Relaxed point defects in AgHg2AlS4 (I-42m)

Each is one defect in a periodic cell, named by the atoms that it adds and removes. Nearby atoms may have rearranged, and its site needn't be the most stable one. Unless it was free, the lattice is the bulk crystal's, which may come from another functional.

One interstitial Ag atom (Ag7Al6Hg12S24, charge +1), relaxed in r2SCAN:
49
Lattice="2.9183 -8.7549 -5.5279 2.9183 8.7549 -5.5279 8.7549 -2.9183 5.5279" pbc="T T T"
Hg 6.049 -2.776 -8.157
S 4.5 -1.322 -6.763
S 10.264 -1.229 -6.755
S 7.142 1.375 -6.791
S 7.23 -4.494 -6.736
S 4.457 4.517 -6.748
Ag 2.957 -2.984 -5.589
Ag 2.948 -8.68 -5.545
Al 5.882 -5.847 -5.534
Ag 8.691 -2.798 -5.504
Al 5.819 0.045 -5.545
Al 11.647 0.045 -5.503
Ag 8.745 2.911 -5.54
S 4.428 1.375 -4.365
S 7.239 -7.193 -4.337
S 4.515 -4.548 -4.308
S 10.354 -4.368 -4.348
S 13.017 -1.281 -4.301
S 10.339 1.381 -4.255
S 7.125 4.469 -4.308
S 4.532 7.228 -4.301
S 7.078 -1.3 -4.243
Hg 8.795 -5.749 -2.944
Hg 3.023 -0.178 -2.942
Hg 8.722 0.028 -2.861
Hg 5.819 -8.626 -2.797
Hg 5.844 -3.008 -2.752
Hg 11.753 -2.91 -2.79
Hg 5.712 2.891 -2.823
Hg 2.87 -5.765 -2.748
Hg 8.424 5.74 -2.596
S 10.01 -7.373 -1.284
S 7.437 -4.347 -1.299
S 4.264 -1.623 -1.275
S 10.044 -1.63 -1.286
S 1.776 1.466 -1.285
S 7.47 1.707 -1.277
S 10.117 4.389 -1.291
Al 8.743 -3.018 -0.031
Al 2.902 -2.906 -0.007
Ag 5.847 -0.145 0.049
Ag 11.506 0.104 0.031
Al 8.826 3.066 -0.015
Ag 8.636 0.087 0.49
S 10.102 -4.348 1.182
S 7.379 -1.837 1.337
S 10.113 1.842 1.363
Hg 8.75 -5.793 2.799
Hg 8.675 -0.213 3.294

One interstitial Ag atom (Ag7Al6Hg12S24, charge -1), loosely relaxed in r2SCAN:
49
Lattice="2.9183 -8.7549 -5.5279 2.9183 8.7549 -5.5279 8.7549 -2.9183 5.5279" pbc="T T T"
Ag 5.807 -0.032 -10.996
Hg 5.843 -2.9 -8.31
S 7.138 -4.507 -6.769
S 4.501 -1.351 -6.769
S 7.165 1.314 -6.808
S 4.464 4.455 -6.773
S 10.323 -1.36 -6.746
Al 5.838 -0.003 -5.563
Al 5.872 -5.862 -5.506
Ag 8.737 -2.96 -5.507
Al 11.662 -0.027 -5.509
Ag 8.683 2.852 -5.472
Al 5.786 5.796 -5.538
S 4.503 -4.529 -4.319
S 10.411 -4.473 -4.35
S 7.189 -1.305 -4.318
S 13.026 -1.321 -4.272
S 10.348 1.334 -4.291
S 4.538 1.366 -4.333
S 7.143 4.508 -4.288
S 4.531 7.17 -4.281
S 7.207 -7.141 -4.238
Hg 5.829 -2.867 -2.88
Hg 2.984 -0.02 -2.909
Hg 5.886 -8.752 -2.752
Hg 2.943 -5.812 -2.758
Hg 11.699 -2.914 -2.766
Hg 8.773 0.037 -2.756
Hg 5.833 2.947 -2.731
Hg 8.636 -5.591 -2.532
S 10.155 4.339 -1.387
S 4.158 -1.677 -1.337
S 10.064 -1.611 -1.275
S 10.056 -7.44 -1.205
S 1.737 1.404 -1.15
S 7.445 1.625 -1.232
S 7.23 -4.132 -1.124
Al 8.871 3.041 -0.128
Ag 11.663 -5.857 -0.029
Al 8.725 -2.875 0.005
Ag 5.613 -0.189 -0.022
Ag 11.606 -0.035 0.007
S 10.075 -4.238 1.182
S 10.118 1.658 1.168
S 7.463 -1.507 1.255
Ag 7.272 1.423 1.482
Hg 8.819 -5.848 2.725
Hg 5.811 -2.829 2.684
Hg 8.989 -0.108 3.031
